Relaxed structures from a DFT study of MeCHO adsorbed on bare TiN(100)

They can include metastable forms and reference structures, such as a clean host or a free molecule. Learned potentials proposed many of the starting structures, and made any amorphous part.

A slab (C2H4N52OTi52), relaxed in rev-vdW-DF2 with the first 52 atoms held:
111
Lattice="10.7851 0 0 0 10.7851 0 0 0 27.0378" pbc="T T F"
N 0 0 5.007
Ti 2.074 0.415 5.007
N 4.148 0.829 5.007
Ti 6.222 1.245 5.007
N 8.297 1.659 5.007
Ti 10.37 2.074 5.007
N 1.659 2.489 5.007
Ti 3.733 2.904 5.007
N 5.807 3.319 5.007
Ti 7.881 3.733 5.007
N 9.955 4.148 5.007
Ti 1.245 4.563 5.007
N 3.319 4.978 5.007
Ti 5.393 5.393 5.007
N 7.466 5.807 5.007
Ti 9.54 6.222 5.007
N 0.829 6.637 5.007
Ti 2.904 7.052 5.007
N 4.978 7.466 5.007
Ti 7.052 7.881 5.007
N 9.126 8.297 5.007
Ti 0.415 8.711 5.007
N 2.489 9.126 5.007
Ti 4.563 9.54 5.007
N 6.637 9.955 5.007
Ti 8.711 10.37 5.007
Ti 0 0 7.122
N 2.074 0.415 7.122
Ti 4.148 0.829 7.122
N 6.222 1.245 7.122
Ti 8.297 1.659 7.122
N 10.37 2.074 7.122
Ti 1.659 2.489 7.122
N 3.733 2.904 7.122
Ti 5.807 3.319 7.122
N 7.881 3.733 7.122
Ti 9.955 4.148 7.122
N 1.245 4.563 7.122
Ti 3.319 4.978 7.122
N 5.393 5.393 7.122
Ti 7.466 5.807 7.122
N 9.54 6.222 7.122
Ti 0.829 6.637 7.122
N 2.904 7.052 7.122
Ti 4.978 7.466 7.122
N 7.052 7.881 7.122
Ti 9.126 8.297 7.122
N 0.415 8.711 7.122
Ti 2.489 9.126 7.122
N 4.563 9.54 7.122
Ti 6.637 9.955 7.122
N 8.711 10.37 7.122
Ti 2.075 0.405 9.23
Ti 6.223 1.246 9.234
Ti 10.365 2.105 9.23
Ti 3.734 2.9 9.23
Ti 7.91 3.737 9.23
Ti 1.216 4.581 9.225
Ti 5.393 5.392 9.223
N 7.471 5.81 9.249
Ti 9.568 6.203 9.222
Ti 2.883 7.049 9.232
Ti 7.053 7.887 9.232
Ti 0.418 8.685 9.235
Ti 4.562 9.54 9.234
Ti 8.711 10.38 9.229
N 0 0.002 9.258
N 4.147 0.828 9.25
N 8.299 1.664 9.256
N 1.659 2.49 9.251
N 5.815 3.322 9.254
N 9.957 4.149 9.292
N 3.314 4.976 9.253
N 0.826 6.634 9.272
N 4.973 7.464 9.252
N 9.127 8.296 9.254
N 2.487 9.121 9.258
N 6.638 9.957 9.251
Ti 4.147 0.829 11.245
Ti 8.302 1.664 11.249
Ti 1.666 2.483 11.234
Ti 5.802 3.321 11.242
Ti 3.333 4.974 11.237
Ti 7.461 5.815 11.232
Ti 4.981 7.463 11.242
Ti 9.119 8.309 11.242
Ti 6.637 9.956 11.245
Ti 0.002 10.781 11.241
N 1.289 4.539 11.292
N 9.499 6.254 11.272
Ti 2.485 9.12 11.254
N 2.075 0.408 11.394
N 6.223 1.246 11.395
N 10.376 2.077 11.392
N 3.737 2.9 11.392
N 7.883 3.737 11.386
N 5.395 5.392 11.392
Ti 0.824 6.627 11.439
N 2.903 7.045 11.404
N 7.049 7.886 11.392
N 0.409 8.708 11.405
N 4.563 9.539 11.395
N 8.71 10.378 11.393
Ti 9.959 4.157 11.586
O 10.266 4.688 13.318
C 0.244 5.888 13.5
H 9.32 7.184 13.873
H 1.196 5.606 14
C 10.258 6.865 14.369
H 0.076 7.765 14.569
H 9.964 6.421 15.338

A slab (C2H4N52OTi52), relaxed in vdW-DF2 with the first 52 atoms held:
111
Lattice="11.0371 0 0 0 11.0371 0 0 0 27.6696" pbc="T T F"
N 0 0 5.124
Ti 2.122 0.424 5.124
N 4.245 0.849 5.124
Ti 6.367 1.274 5.124
N 8.491 1.698 5.124
Ti 10.613 2.122 5.124
N 1.698 2.547 5.124
Ti 3.821 2.972 5.124
N 5.943 3.396 5.124
Ti 8.065 3.821 5.124
N 10.188 4.245 5.124
Ti 1.274 4.67 5.124
N 3.396 5.094 5.124
Ti 5.519 5.519 5.124
N 7.641 5.943 5.124
Ti 9.763 6.367 5.124
N 0.849 6.792 5.124
Ti 2.972 7.217 5.124
N 5.094 7.641 5.124
Ti 7.217 8.065 5.124
N 9.339 8.491 5.124
Ti 0.424 8.915 5.124
N 2.547 9.339 5.124
Ti 4.67 9.763 5.124
N 6.792 10.188 5.124
Ti 8.915 10.613 5.124
Ti 0 0 7.288
N 2.122 0.424 7.288
Ti 4.245 0.849 7.288
N 6.367 1.274 7.288
Ti 8.491 1.698 7.288
N 10.613 2.122 7.288
Ti 1.698 2.547 7.288
N 3.821 2.972 7.288
Ti 5.943 3.396 7.288
N 8.065 3.821 7.288
Ti 10.188 4.245 7.288
N 1.274 4.67 7.288
Ti 3.396 5.094 7.288
N 5.519 5.519 7.288
Ti 7.641 5.943 7.288
N 9.763 6.367 7.288
Ti 0.849 6.792 7.288
N 2.972 7.217 7.288
Ti 5.094 7.641 7.288
N 7.217 8.065 7.288
Ti 9.339 8.491 7.288
N 0.424 8.915 7.288
Ti 2.547 9.339 7.288
N 4.67 9.763 7.288
Ti 6.792 10.188 7.288
N 8.915 10.613 7.288
Ti 2.122 0.409 9.448
Ti 3.819 2.966 9.446
Ti 5.519 5.518 9.439
Ti 9.8 6.339 9.45
Ti 7.219 8.073 9.449
Ti 8.916 10.627 9.447
N 0 0.001 9.489
N 4.243 0.847 9.477
Ti 6.368 1.276 9.454
N 8.493 1.704 9.484
Ti 10.606 2.166 9.45
N 1.698 2.547 9.477
N 5.951 3.4 9.483
Ti 8.104 3.826 9.451
N 10.189 4.245 9.498
Ti 1.234 4.696 9.451
N 3.392 5.092 9.479
N 7.645 5.946 9.475
N 0.847 6.789 9.486
Ti 2.94 7.212 9.453
N 5.088 7.638 9.481
N 9.34 8.49 9.479
Ti 0.429 8.875 9.454
N 2.544 9.332 9.486
Ti 4.668 9.762 9.453
N 6.794 10.191 9.477
Ti 4.242 0.847 11.514
Ti 8.502 1.708 11.521
Ti 1.702 2.541 11.5
Ti 5.935 3.397 11.512
N 1.318 4.644 11.543
Ti 3.414 5.091 11.504
Ti 7.633 5.947 11.497
N 9.722 6.399 11.535
Ti 5.099 7.638 11.511
Ti 9.33 8.504 11.506
Ti 2.541 9.33 11.526
Ti 6.793 10.19 11.515
Ti 0.003 11.032 11.511
N 2.122 0.417 11.649
N 6.368 1.276 11.649
N 3.826 2.966 11.646
N 8.073 3.827 11.649
N 5.52 5.517 11.647
N 7.212 8.07 11.647
N 8.914 10.619 11.648
N 10.619 2.129 11.652
N 2.965 7.206 11.667
N 0.417 8.906 11.668
N 4.669 9.761 11.65
Ti 0.843 6.778 11.76
Ti 10.195 4.26 11.919
O 10.535 4.802 13.652
C 0.309 6.016 13.858
H 1.241 5.682 14.338
H 9.669 7.332 14.332
C 10.598 6.97 14.79
H 0.187 7.839 15.018
H 10.322 6.488 15.737
